Relaxed structures from a DFT study of interstitial Fe inside the layer in free-standing monolayer 2H-MoTe2

They can include metastable forms and reference structures, such as a clean host or a free molecule. Learned potentials proposed many of the starting structures, and made any amorphous part.

A slab (FeMo36Te72, charge +2, net moment 2 μB), relaxed in r2SCAN+rVV10:
109
Lattice="21.2375 0 0 -10.6187 18.3922 0 0 0 20" pbc="T T F"
Te -1.766 5.246 8.078
Te -8.728 17.306 8.077
Te 5.196 17.306 8.078
Te 3.562 2.037 8.202
Te 14.144 2.037 8.203
Te 7.095 2.053 8.196
Te 10.612 2.053 8.195
Te 1.775 5.132 8.203
Te 5.317 5.113 8.211
Te 8.854 5.117 8.197
Te 12.389 5.113 8.212
Te 15.931 5.131 8.202
Te -3.549 8.199 8.216
Te 0.018 8.199 8.215
Te 3.556 8.183 8.195
Te 7.089 8.174 8.197
Te 10.618 8.174 8.196
Te 14.151 8.183 8.196
Te -5.302 11.243 8.195
Te -1.766 11.249 8.198
Te 1.771 11.243 8.196
Te 5.314 11.229 8.194
Te 8.853 11.238 8.21
Te 12.393 11.229 8.195
Te -7.062 14.284 8.215
Te -3.529 14.303 8.198
Te -0.002 14.303 8.197
Te 3.531 14.284 8.215
Te 7.066 14.297 8.202
Te 10.64 14.297 8.201
Te -5.279 17.374 8.214
Te -1.765 17.37 8.196
Te 1.747 17.374 8.216
Te 0.016 2.053 8.263
Te 17.69 2.052 8.263
Te 8.852 17.36 8.262
Mo 7.105 0.016 9.999
Mo 10.6 0.018 10
Fe 19.472 1.024 9.999
Mo 1.821 3.095 10
Mo 5.323 3.054 9.999
Mo 8.854 3.079 9.999
Mo 12.383 3.053 10
Mo 15.885 3.095 10.001
Mo -1.766 3.429 10.001
Mo -3.505 6.124 10.001
Mo -0.027 6.125 10.001
Mo 3.537 6.148 10
Mo 7.09 6.137 9.999
Mo 10.616 6.138 9.999
Mo 14.171 6.148 10
Mo -1.765 9.215 10
Mo 1.797 9.21 10
Mo 5.323 9.194 9.999
Mo 8.854 9.191 9.998
Mo 12.383 9.193 9.999
Mo 15.909 9.211 10
Mo 3.546 12.237 9.999
Mo 14.162 12.237 9.999
Mo -3.535 12.264 10
Mo 0.003 12.265 10
Mo 7.066 12.263 9.999
Mo 10.64 12.264 9.999
Mo -5.291 15.322 9.999
Mo -1.765 15.328 10
Mo 1.758 15.32 10
Mo 8.854 15.276 9.999
Mo -8.837 15.36 9.999
Mo 5.304 15.361 10
Mo -10.301 18.213 10
Mo 6.77 18.213 10
Mo -7.098 18.372 9.999
Mo 3.566 18.371 10
Te 0.015 2.052 11.737
Te 17.691 2.052 11.737
Te 8.853 17.36 11.737
Te 3.563 2.037 11.797
Te 14.144 2.037 11.798
Te 7.095 2.053 11.803
Te 10.611 2.053 11.805
Te 1.776 5.132 11.798
Te 5.318 5.114 11.788
Te 8.853 5.118 11.801
Te 12.389 5.114 11.788
Te 15.931 5.132 11.799
Te -3.549 8.199 11.785
Te 0.019 8.199 11.785
Te 3.556 8.184 11.803
Te 7.089 8.174 11.8
Te 10.618 8.174 11.802
Te 14.15 8.184 11.804
Te -5.303 11.244 11.804
Te -1.765 11.25 11.801
Te 1.772 11.244 11.803
Te 5.314 11.229 11.804
Te 8.853 11.238 11.787
Te 12.392 11.229 11.803
Te -7.062 14.284 11.783
Te -3.529 14.304 11.801
Te -0.002 14.303 11.802
Te 3.531 14.284 11.784
Te 7.066 14.296 11.796
Te 10.64 14.296 11.797
Te -5.279 17.374 11.785
Te -1.766 17.37 11.803
Te 1.747 17.373 11.784
Te -1.766 5.246 11.923
Te -8.728 17.305 11.922
Te 5.196 17.305 11.922

A slab (FeMo36Te72, net moment 2 μB), relaxed in r2SCAN+rVV10:
109
Lattice="21.2375 0 0 -10.6187 18.3922 0 0 0 20" pbc="T T F"
Te -1.773 5.257 8.1
Te -8.723 17.295 8.099
Te 5.178 17.295 8.098
Te 3.551 2.026 8.206
Te 7.086 2.044 8.202
Te 10.607 2.044 8.201
Te 14.141 2.026 8.206
Te 1.76 5.128 8.206
Te 5.302 5.105 8.217
Te 8.846 5.11 8.205
Te 12.39 5.105 8.217
Te 15.932 5.128 8.206
Te -3.552 8.21 8.212
Te 0.007 8.21 8.212
Te 3.543 8.179 8.202
Te 7.079 8.171 8.205
Te 10.614 8.171 8.204
Te 14.15 8.18 8.202
Te -5.306 11.242 8.197
Te 1.761 11.241 8.198
Te 5.303 11.229 8.2
Te 8.846 11.243 8.216
Te 12.389 11.229 8.2
Te -1.772 11.252 8.199
Te -7.055 14.277 8.212
Te -3.53 14.297 8.199
Te -0.014 14.297 8.198
Te 3.51 14.276 8.211
Te 7.055 14.299 8.204
Te 10.637 14.3 8.204
Te -5.275 17.359 8.211
Te -1.772 17.362 8.198
Te 1.73 17.359 8.212
Te 0.013 2.052 8.271
Te 17.679 2.052 8.272
Te 8.846 17.351 8.271
Mo 7.102 0.003 10.001
Mo 10.591 0.003 10.001
Fe 19.465 1.021 9.997
Mo 5.317 3.045 10.001
Mo 12.376 3.045 10.001
Mo 1.82 3.095 10
Mo 8.847 3.068 10.002
Mo 15.871 3.096 10
Mo -1.773 3.408 10
Mo 3.525 6.147 10.001
Mo 7.079 6.131 10.001
Mo 10.613 6.131 10.001
Mo 14.167 6.147 10.001
Mo -3.51 6.161 10.001
Mo -0.036 6.161 10.001
Mo -1.772 9.226 10.001
Mo 1.784 9.214 10.001
Mo 5.311 9.192 10.001
Mo 8.847 9.191 10
Mo 12.382 9.193 10.001
Mo 15.909 9.215 10.001
Mo 3.528 12.235 10
Mo 14.165 12.236 10
Mo -3.539 12.262 10.001
Mo -0.006 12.262 10.001
Mo 7.055 12.261 9.999
Mo 10.638 12.262 9.999
Mo -8.809 15.338 9.999
Mo -5.284 15.31 10.001
Mo -1.772 15.32 10.001
Mo 1.74 15.309 10
Mo 5.263 15.338 9.999
Mo 8.846 15.262 9.999
Mo -10.323 18.22 9.999
Mo 6.778 18.219 9.999
Mo -7.07 18.345 10
Mo 3.526 18.346 10
Te 0.012 2.051 11.728
Te 17.68 2.051 11.727
Te 8.846 17.351 11.726
Te 3.55 2.025 11.795
Te 7.085 2.044 11.801
Te 10.607 2.044 11.801
Te 14.142 2.025 11.795
Te 1.76 5.127 11.796
Te 5.302 5.105 11.785
Te 8.846 5.111 11.797
Te 12.391 5.105 11.785
Te 15.932 5.128 11.796
Te -3.552 8.21 11.79
Te 0.007 8.21 11.79
Te 3.543 8.18 11.8
Te 7.079 8.171 11.797
Te 10.614 8.172 11.797
Te 14.15 8.18 11.8
Te -5.306 11.242 11.804
Te 1.761 11.242 11.804
Te 5.304 11.23 11.8
Te 8.846 11.244 11.783
Te 12.389 11.23 11.8
Te -1.772 11.252 11.803
Te -7.056 14.277 11.789
Te -3.531 14.297 11.803
Te -0.014 14.297 11.803
Te 3.511 14.276 11.789
Te 7.056 14.3 11.794
Te 10.637 14.3 11.795
Te -5.275 17.359 11.79
Te -1.772 17.362 11.804
Te 1.731 17.359 11.789
Te -1.773 5.256 11.902
Te -8.724 17.295 11.901
Te 5.178 17.294 11.901

A slab (FeMo36Te72, net moment 4 μB), relaxed in r2SCAN+rVV10:
109
Lattice="21.2375 0 0 -10.6187 18.3922 0 0 0 20" pbc="T T F"
Te -1.768 5.269 8.088
Te -8.719 17.295 8.085
Te 5.184 17.295 8.085
Te 3.554 2.015 8.212
Te 7.089 2.042 8.197
Te 10.613 2.042 8.197
Te 14.147 2.015 8.212
Te 1.761 5.129 8.212
Te 5.306 5.102 8.209
Te 8.851 5.108 8.202
Te 12.396 5.101 8.209
Te 15.94 5.129 8.211
Te -3.548 8.217 8.207
Te 0.013 8.217 8.207
Te 3.549 8.179 8.199
Te 7.083 8.169 8.2
Te 10.618 8.168 8.199
Te 14.153 8.179 8.198
Te -5.305 11.245 8.192
Te 1.769 11.245 8.193
Te 5.311 11.229 8.195
Te 8.851 11.241 8.216
Te 12.391 11.229 8.195
Te -1.768 11.257 8.193
Te -7.059 14.282 8.217
Te -3.527 14.298 8.192
Te -0.008 14.298 8.192
Te 3.523 14.282 8.218
Te 7.064 14.299 8.201
Te 10.637 14.299 8.2
Te -5.267 17.356 8.202
Te -1.768 17.361 8.195
Te 1.731 17.356 8.203
Te 0.006 2.063 8.27
Te 17.697 2.063 8.271
Te 8.851 17.36 8.283
Mo 7.103 0 9.996
Mo 10.598 0 9.996
Fe 19.47 1.014 10.005
Mo 5.323 3.047 9.997
Mo 12.379 3.047 9.997
Mo 1.816 3.089 10
Mo 8.851 3.063 9.996
Mo 15.886 3.089 9.999
Mo -1.768 3.439 10.002
Mo 3.538 6.146 9.997
Mo 7.08 6.128 9.996
Mo 10.621 6.129 9.996
Mo 14.164 6.146 9.996
Mo -3.497 6.171 9.998
Mo -0.039 6.172 9.998
Mo -1.768 9.234 9.996
Mo 1.79 9.218 9.996
Mo 5.318 9.194 9.996
Mo 8.851 9.186 9.996
Mo 12.383 9.194 9.996
Mo 15.912 9.218 9.995
Mo 3.539 12.234 9.997
Mo 14.164 12.234 9.996
Mo -3.536 12.266 9.995
Mo 0 12.267 9.995
Mo 7.058 12.263 9.998
Mo 10.643 12.264 9.998
Mo -8.829 15.346 9.999
Mo -5.276 15.317 9.996
Mo -1.767 15.317 9.995
Mo 1.74 15.316 9.997
Mo 5.292 15.346 9.999
Mo 8.851 15.253 10.001
Mo -10.278 18.232 10.002
Mo 6.743 18.231 10.002
Mo -7.061 18.322 9.999
Mo 3.526 18.323 9.999
Te 0.007 2.064 11.733
Te 17.695 2.064 11.733
Te 8.851 17.359 11.721
Te 3.557 2.015 11.785
Te 7.09 2.042 11.795
Te 10.613 2.042 11.795
Te 14.145 2.015 11.785
Te 1.762 5.131 11.785
Te 5.307 5.102 11.784
Te 8.851 5.108 11.789
Te 12.395 5.102 11.783
Te 15.939 5.131 11.785
Te -3.549 8.22 11.785
Te 0.013 8.22 11.786
Te 3.549 8.18 11.794
Te 7.083 8.168 11.793
Te 10.618 8.168 11.793
Te 14.153 8.18 11.794
Te -5.304 11.245 11.798
Te 1.768 11.245 11.798
Te 5.31 11.228 11.799
Te 8.851 11.239 11.779
Te 12.392 11.228 11.798
Te -1.768 11.258 11.797
Te -7.057 14.281 11.776
Te -3.527 14.298 11.799
Te -0.009 14.297 11.799
Te 3.521 14.28 11.777
Te 7.063 14.297 11.798
Te 10.639 14.297 11.798
Te -5.264 17.356 11.792
Te -1.768 17.36 11.796
Te 1.729 17.356 11.791
Te -1.768 5.274 11.91
Te -8.716 17.293 11.915
Te 5.18 17.294 11.915

A slab (FeMo36Te72, net moment 4 μB), relaxed in r2SCAN+rVV10:
109
Lattice="21.2375 0 0 -10.6187 18.3922 0 0 0 20" pbc="T T F"
Te 0.007 2.174 8.126
Te 5.15 11.157 8.104
Te 12.536 11.161 8.108
Te -6.946 14.246 8.131
Te 7.072 2.048 8.211
Te 10.613 2.05 8.203
Te 14.156 2.046 8.212
Te 3.527 2.054 8.211
Te 17.703 2.095 8.193
Te -1.778 5.145 8.207
Te 1.769 5.138 8.2
Te 5.311 5.115 8.199
Te 8.845 5.125 8.216
Te 12.378 5.11 8.201
Te 15.926 5.111 8.196
Te 14.177 8.143 8.211
Te -3.533 8.172 8.195
Te -0.017 8.177 8.192
Te 3.51 8.156 8.21
Te 7.07 8.202 8.208
Te 10.615 8.202 8.207
Te -5.252 11.218 8.208
Te -1.769 11.229 8.192
Te 1.705 11.221 8.198
Te -3.498 14.306 8.203
Te -0.015 14.306 8.196
Te 3.465 14.262 8.193
Te 6.936 14.274 8.2
Te 10.778 14.26 8.175
Te -5.312 17.365 8.209
Te -1.77 17.383 8.201
Te 1.764 17.372 8.21
Te 5.313 17.367 8.203
Te 8.843 17.482 8.212
Te 8.831 11.358 8.307
Te -8.892 17.363 8.289
Mo 3.55 0.012 10
Mo 10.613 0.008 10
Mo 17.639 0.088 9.999
Mo -0.037 0.282 9.999
Mo -1.743 3.109 10
Mo 1.748 3.112 10
Mo 5.304 3.083 10
Mo 8.847 3.071 10
Mo 12.377 3.073 10
Mo 15.931 3.087 10
Mo 3.541 6.125 10
Mo 14.157 6.107 10
Mo 17.682 6.147 10
Mo -0.002 6.158 10
Mo 7.064 6.155 10
Mo 10.626 6.156 10
Mo -5.286 9.179 10
Mo -1.773 9.195 10
Mo 1.733 9.19 10
Mo 5.272 9.202 10
Mo 8.843 9.209 10
Mo 12.416 9.199 10
Mo 10.975 12.147 10
Mo -7.025 12.239 10
Mo 3.477 12.2 10
Mo 6.699 12.16 10
Mo -3.501 12.259 10
Mo -0.032 12.263 10
Mo 8.856 13.662 10
Mo -8.598 15.177 10
Mo -5.274 15.295 10
Mo -1.754 15.341 10
Mo 1.739 15.315 10
Mo 5.171 15.324 10
Fe 10.205 16.117 9.998
Mo -3.539 18.389 10
Mo 3.541 18.387 10
Te 8.832 11.358 11.693
Te -8.892 17.363 11.71
Te 7.072 2.048 11.789
Te 10.613 2.05 11.797
Te 14.156 2.046 11.787
Te 3.527 2.054 11.788
Te 17.704 2.095 11.806
Te -1.777 5.144 11.793
Te 1.769 5.138 11.8
Te 5.311 5.115 11.801
Te 8.845 5.125 11.784
Te 12.378 5.11 11.799
Te 15.926 5.111 11.804
Te 14.177 8.143 11.789
Te -3.533 8.171 11.805
Te -0.017 8.177 11.808
Te 3.51 8.156 11.79
Te 7.07 8.202 11.792
Te 10.615 8.202 11.793
Te -5.252 11.218 11.792
Te -1.769 11.229 11.808
Te 1.705 11.221 11.802
Te -3.498 14.306 11.797
Te -0.015 14.306 11.804
Te 3.465 14.262 11.807
Te 6.936 14.274 11.799
Te 10.777 14.261 11.824
Te -5.312 17.365 11.79
Te -1.77 17.383 11.799
Te 1.764 17.372 11.79
Te 5.313 17.367 11.797
Te 8.843 17.481 11.785
Te 0.007 2.173 11.873
Te 5.15 11.157 11.896
Te 12.536 11.161 11.892
Te -6.946 14.246 11.869

A slab (FeMo36Te72, charge +1, net moment 3 μB), relaxed in r2SCAN+rVV10:
109
Lattice="21.2375 0 0 -10.6187 18.3922 0 0 0 20" pbc="T T F"
Te -1.765 5.255 8.094
Te -8.721 17.301 8.095
Te 5.19 17.302 8.095
Te 3.563 2.035 8.205
Te 14.145 2.035 8.204
Te 7.096 2.051 8.202
Te 10.613 2.051 8.201
Te 1.774 5.133 8.204
Te 5.316 5.113 8.216
Te 8.855 5.117 8.206
Te 12.393 5.113 8.217
Te 15.933 5.134 8.204
Te -3.547 8.209 8.215
Te 0.018 8.209 8.215
Te 3.555 8.185 8.203
Te 7.089 8.176 8.206
Te 10.62 8.176 8.205
Te 14.154 8.186 8.203
Te -5.3 11.246 8.201
Te 1.771 11.245 8.202
Te 5.313 11.231 8.202
Te 8.854 11.242 8.218
Te 12.396 11.231 8.204
Te -1.764 11.254 8.205
Te -7.053 14.281 8.217
Te -3.525 14.303 8.205
Te -0.004 14.303 8.204
Te 3.524 14.281 8.217
Te 7.065 14.298 8.207
Te 10.642 14.297 8.205
Te -5.271 17.369 8.215
Te -1.765 17.369 8.202
Te 1.741 17.369 8.216
Te 0.025 2.057 8.257
Te 17.684 2.056 8.26
Te 8.854 17.35 8.26
Mo 7.107 0.013 10.004
Mo 10.601 0.014 10.005
Fe 19.472 1.024 9.993
Mo 1.826 3.097 9.999
Mo 5.325 3.054 10.003
Mo 8.855 3.076 10.004
Mo 12.383 3.053 10.003
Mo 15.881 3.099 9.999
Mo -1.765 3.41 9.997
Mo -3.509 6.148 10
Mo -0.022 6.149 10.001
Mo 3.537 6.149 10.003
Mo 7.089 6.137 10.005
Mo 10.62 6.138 10.005
Mo 14.172 6.15 10.002
Mo -1.764 9.222 10.004
Mo 1.794 9.214 10.004
Mo 5.322 9.196 10.005
Mo 8.855 9.193 10.005
Mo 12.386 9.195 10.005
Mo 15.914 9.216 10.004
Mo 3.542 12.239 10.005
Mo 14.168 12.239 10.005
Mo -3.533 12.266 10.006
Mo 0.004 12.267 10.006
Mo 7.065 12.263 10.004
Mo 10.642 12.264 10.005
Mo -8.82 15.344 10.002
Mo -5.285 15.32 10.005
Mo -1.764 15.328 10.006
Mo 1.754 15.318 10.005
Mo 5.288 15.346 10.003
Mo 8.855 15.269 10.001
Mo -10.318 18.223 9.998
Mo 6.788 18.222 9.999
Mo -7.075 18.365 10.002
Mo 3.546 18.366 10.001
Te 0.022 2.056 11.736
Te 17.686 2.056 11.735
Te 8.854 17.354 11.737
Te 3.56 2.036 11.797
Te 14.147 2.036 11.798
Te 7.094 2.052 11.805
Te 10.614 2.052 11.806
Te 1.772 5.131 11.797
Te 5.315 5.112 11.791
Te 8.855 5.117 11.803
Te 12.394 5.112 11.79
Te 15.935 5.132 11.797
Te -3.547 8.206 11.79
Te 0.017 8.206 11.791
Te 3.554 8.183 11.805
Te 7.088 8.175 11.804
Te 10.621 8.175 11.805
Te 14.155 8.184 11.805
Te -5.301 11.244 11.809
Te 1.772 11.244 11.809
Te 5.314 11.231 11.808
Te 8.854 11.243 11.791
Te 12.395 11.232 11.807
Te -1.764 11.252 11.806
Te -7.056 14.283 11.791
Te -3.526 14.304 11.807
Te -0.003 14.304 11.808
Te 3.525 14.283 11.792
Te 7.066 14.3 11.799
Te 10.641 14.299 11.8
Te -5.273 17.37 11.792
Te -1.765 17.371 11.808
Te 1.744 17.37 11.791
Te -1.766 5.25 11.904
Te -8.724 17.303 11.906
Te 5.193 17.304 11.906

A slab (FeMo36Te72, charge +1, net moment 1 μB), relaxed in r2SCAN+rVV10:
109
Lattice="21.2375 0 0 -10.6187 18.3922 0 0 0 20" pbc="T T F"
Te -1.764 5.255 8.087
Te -8.719 17.302 8.088
Te 5.191 17.302 8.088
Te 3.562 2.034 8.203
Te 14.146 2.033 8.203
Te 7.095 2.051 8.199
Te 10.613 2.05 8.198
Te 1.773 5.133 8.203
Te 5.314 5.112 8.215
Te 8.854 5.116 8.202
Te 12.394 5.112 8.216
Te 15.936 5.133 8.202
Te -3.546 8.208 8.213
Te 0.017 8.207 8.213
Te 3.554 8.184 8.2
Te 7.088 8.176 8.202
Te 10.62 8.175 8.201
Te 14.154 8.185 8.199
Te -5.299 11.245 8.197
Te 1.77 11.245 8.198
Te 5.312 11.233 8.198
Te 8.854 11.244 8.216
Te 12.396 11.232 8.199
Te -1.765 11.253 8.2
Te -7.053 14.282 8.214
Te -3.525 14.303 8.199
Te -0.005 14.302 8.198
Te 3.523 14.283 8.215
Te 7.065 14.301 8.204
Te 10.644 14.3 8.203
Te -5.272 17.369 8.212
Te -1.765 17.368 8.198
Te 1.742 17.368 8.214
Te 0.021 2.055 8.269
Te 17.689 2.054 8.269
Te 8.855 17.357 8.269
Mo 7.107 0.012 10.001
Mo 10.6 0.014 10.001
Fe 19.472 1.025 9.995
Mo 12.383 3.05 10
Mo 1.829 3.1 9.999
Mo 5.324 3.052 10
Mo 8.855 3.075 10.001
Mo 15.879 3.099 9.999
Mo -1.765 3.421 9.998
Mo -3.503 6.146 9.999
Mo -0.025 6.146 10
Mo 7.089 6.137 10.001
Mo 10.619 6.137 10.001
Mo 3.535 6.15 10.001
Mo 14.174 6.15 10
Mo -1.764 9.222 10.001
Mo 1.794 9.214 10.001
Mo 5.321 9.197 10.001
Mo 8.855 9.193 10.001
Mo 12.386 9.195 10.001
Mo 15.914 9.215 10.001
Mo 3.541 12.239 10.001
Mo 14.169 12.238 10.001
Mo -3.533 12.265 10.001
Mo 0.002 12.267 10.001
Mo 7.063 12.265 10.001
Mo 10.644 12.267 10.001
Mo -8.818 15.35 10
Mo -5.283 15.319 10.001
Mo -1.764 15.326 10.001
Mo 1.751 15.317 10.001
Mo 8.856 15.268 10
Mo 5.288 15.351 10
Mo -10.307 18.219 9.999
Mo 6.779 18.217 10
Mo -7.077 18.362 10
Mo 3.55 18.362 10
Te 0.018 2.055 11.727
Te 17.69 2.055 11.728
Te 8.856 17.359 11.729
Te 3.562 2.034 11.797
Te 14.147 2.033 11.797
Te 7.094 2.051 11.802
Te 10.614 2.05 11.804
Te 1.772 5.132 11.797
Te 5.314 5.112 11.787
Te 8.854 5.116 11.8
Te 12.395 5.111 11.786
Te 15.937 5.133 11.797
Te -3.546 8.206 11.787
Te 0.017 8.206 11.788
Te 3.553 8.184 11.802
Te 7.088 8.176 11.8
Te 10.62 8.175 11.801
Te 14.155 8.184 11.802
Te -5.299 11.245 11.805
Te 1.77 11.245 11.804
Te 5.312 11.233 11.804
Te 8.854 11.244 11.786
Te 12.396 11.232 11.802
Te -1.765 11.253 11.803
Te -7.054 14.283 11.787
Te -3.526 14.303 11.803
Te -0.005 14.303 11.805
Te 3.524 14.283 11.787
Te 7.065 14.301 11.797
Te 10.644 14.301 11.798
Te -5.272 17.369 11.788
Te -1.765 17.368 11.804
Te 1.743 17.369 11.787
Te -1.764 5.253 11.91
Te -8.719 17.303 11.91
Te 5.192 17.302 11.913

A slab (FeMo36Te72, charge +2, net moment 2 μB), relaxed in HSE06:
109
Lattice="21.0747 0 0 -10.5374 18.2512 0 0 0 20" pbc="T T F"
Te -1.755 5.212 8.083
Te -8.658 17.168 8.083
Te 5.148 17.168 8.083
Te 3.539 2.019 8.209
Te 7.041 2.035 8.203
Te 10.524 2.035 8.203
Te 14.026 2.019 8.208
Te 1.762 5.098 8.209
Te 5.274 5.073 8.221
Te 8.782 5.077 8.206
Te 12.291 5.073 8.221
Te 15.803 5.098 8.208
Te -3.525 8.139 8.222
Te 0.016 8.139 8.222
Te 3.526 8.122 8.203
Te 7.031 8.11 8.207
Te 10.533 8.11 8.207
Te 14.038 8.123 8.202
Te 5.268 11.139 8.204
Te 8.782 11.15 8.222
Te 12.297 11.139 8.203
Te -5.265 11.157 8.204
Te -1.755 11.163 8.206
Te 1.755 11.157 8.205
Te -7.009 14.171 8.223
Te -3.504 14.192 8.207
Te -0.006 14.192 8.207
Te 3.499 14.171 8.223
Te 7.005 14.179 8.21
Te 10.56 14.18 8.21
Te -5.238 17.238 8.223
Te -1.755 17.235 8.204
Te 1.728 17.238 8.223
Te 0.029 2.045 8.268
Te 17.536 2.045 8.268
Te 8.782 17.206 8.268
Mo 7.05 0.015 10.001
Mo 10.515 0.015 10.001
Fe 19.32 1.014 9.998
Mo 5.283 3.025 10.001
Mo 12.282 3.025 10
Mo 1.821 3.079 10
Mo 8.783 3.053 10.001
Mo 15.743 3.08 9.999
Mo -1.755 3.414 9.999
Mo -3.481 6.081 9.999
Mo -0.029 6.082 10
Mo 3.505 6.105 10.001
Mo 7.033 6.088 10.002
Mo 10.532 6.089 10.001
Mo 14.06 6.105 10
Mo -1.755 9.145 10.001
Mo 1.781 9.14 10.001
Mo 5.279 9.121 10.002
Mo 8.783 9.119 10.002
Mo 12.286 9.121 10.001
Mo 15.783 9.14 10.001
Mo 3.514 12.141 10.002
Mo 14.05 12.141 10.001
Mo -3.51 12.169 10.001
Mo 0 12.169 10.001
Mo 7.004 12.166 10.002
Mo 10.56 12.166 10.002
Mo 8.783 15.138 10
Mo -8.768 15.239 10.001
Mo -5.252 15.201 10.001
Mo -1.755 15.209 10.001
Mo 1.742 15.201 10.001
Mo 5.258 15.239 10.001
Mo -10.214 18.066 9.999
Mo 6.705 18.066 9.999
Mo -7.042 18.228 10
Mo 3.533 18.228 10
Te 0.028 2.044 11.73
Te 17.536 2.045 11.729
Te 8.782 17.208 11.731
Te 3.538 2.019 11.792
Te 7.041 2.035 11.799
Te 10.525 2.035 11.799
Te 14.027 2.019 11.791
Te 1.761 5.097 11.791
Te 5.273 5.073 11.781
Te 8.783 5.077 11.796
Te 12.292 5.073 11.78
Te 15.804 5.098 11.791
Te -3.525 8.138 11.778
Te 0.015 8.138 11.779
Te 3.526 8.122 11.8
Te 7.031 8.109 11.797
Te 10.534 8.109 11.796
Te 14.039 8.122 11.799
Te 5.268 11.139 11.8
Te 12.297 11.139 11.799
Te -5.265 11.156 11.798
Te -1.755 11.163 11.796
Te 1.754 11.156 11.798
Te 8.783 11.15 11.782
Te -7.009 14.172 11.779
Te -3.504 14.192 11.796
Te -0.006 14.193 11.796
Te 3.499 14.172 11.779
Te 7.005 14.18 11.792
Te 10.56 14.18 11.792
Te -5.238 17.238 11.779
Te -1.755 17.235 11.798
Te 1.729 17.238 11.778
Te -1.755 5.211 11.916
Te -8.659 17.169 11.917
Te 5.149 17.169 11.917

A slab (FeMo36Te72, charge +1, net moment 3 μB), relaxed in HSE06:
109
Lattice="21.0747 0 0 -10.5374 18.2512 0 0 0 20" pbc="T T F"
Te -1.757 5.211 8.105
Te -8.654 17.164 8.101
Te 5.143 17.165 8.105
Te 3.536 2.017 8.21
Te 7.038 2.032 8.209
Te 10.525 2.032 8.21
Te 14.027 2.018 8.215
Te 1.758 5.095 8.212
Te 5.271 5.071 8.224
Te 8.782 5.075 8.214
Te 12.292 5.071 8.228
Te 15.803 5.093 8.214
Te -3.525 8.14 8.225
Te 0.013 8.142 8.224
Te 3.523 8.121 8.209
Te 7.03 8.109 8.212
Te 10.534 8.109 8.213
Te 14.041 8.12 8.212
Te 5.264 11.141 8.208
Te 12.299 11.139 8.209
Te -5.262 11.154 8.209
Te -1.755 11.162 8.212
Te 1.751 11.156 8.208
Te 8.781 11.151 8.222
Te -7 14.167 8.221
Te -3.502 14.189 8.212
Te -0.009 14.19 8.211
Te 3.489 14.169 8.222
Te 7.002 14.18 8.209
Te 10.561 14.179 8.209
Te -5.233 17.232 8.222
Te -1.756 17.232 8.208
Te 1.721 17.233 8.224
Te 0.031 2.047 8.259
Te 17.529 2.047 8.265
Te 8.782 17.199 8.26
Mo 7.049 0.009 10.004
Mo 10.512 0.01 10.005
Fe 19.32 1.012 9.994
Mo 5.281 3.025 10.002
Mo 8.781 3.049 10.005
Mo 12.28 3.025 10.006
Mo 1.816 3.075 9.998
Mo 15.745 3.076 10.004
Mo -1.755 3.381 10.001
Mo -3.488 6.097 10.004
Mo -0.025 6.098 10.002
Mo 3.505 6.102 10.002
Mo 7.03 6.087 10.004
Mo 10.532 6.087 10.006
Mo 14.059 6.102 10.006
Mo -1.755 9.146 10.005
Mo 1.776 9.142 10.004
Mo 5.276 9.123 10.003
Mo 8.782 9.12 10.004
Mo 12.287 9.122 10.005
Mo 15.787 9.14 10.006
Mo 3.508 12.143 10.003
Mo 14.056 12.142 10.004
Mo -3.51 12.167 10.006
Mo -0.001 12.168 10.006
Mo 7.004 12.165 10.001
Mo 10.558 12.164 10.001
Mo 8.782 15.136 9.996
Mo -8.752 15.221 9.999
Mo -5.247 15.199 10.003
Mo -1.756 15.208 10.006
Mo 1.735 15.198 10.004
Mo 5.241 15.221 10
Mo -10.24 18.08 9.996
Mo 6.731 18.079 9.998
Mo -7.022 18.222 9.999
Mo 3.509 18.222 10.003
Te 0.032 2.041 11.735
Te 17.533 2.041 11.736
Te 8.784 17.199 11.731
Te 3.533 2.017 11.789
Te 7.036 2.032 11.799
Te 10.524 2.032 11.801
Te 14.028 2.016 11.794
Te 1.758 5.091 11.79
Te 5.269 5.07 11.782
Te 8.78 5.075 11.797
Te 12.293 5.07 11.785
Te 15.805 5.092 11.795
Te -3.524 8.139 11.785
Te 0.014 8.14 11.784
Te 3.523 8.12 11.797
Te 7.029 8.11 11.796
Te 10.533 8.111 11.797
Te 14.04 8.12 11.801
Te 5.267 11.142 11.797
Te 12.296 11.142 11.798
Te -5.264 11.155 11.802
Te -1.755 11.162 11.799
Te 1.753 11.155 11.801
Te 8.781 11.154 11.781
Te -7.003 14.17 11.783
Te -3.504 14.19 11.799
Te -0.008 14.19 11.8
Te 3.492 14.17 11.783
Te 7.005 14.183 11.789
Te 10.558 14.182 11.787
Te -5.236 17.234 11.783
Te -1.757 17.233 11.802
Te 1.723 17.233 11.785
Te -1.756 5.209 11.899
Te -8.657 17.165 11.895
Te 5.146 17.165 11.896
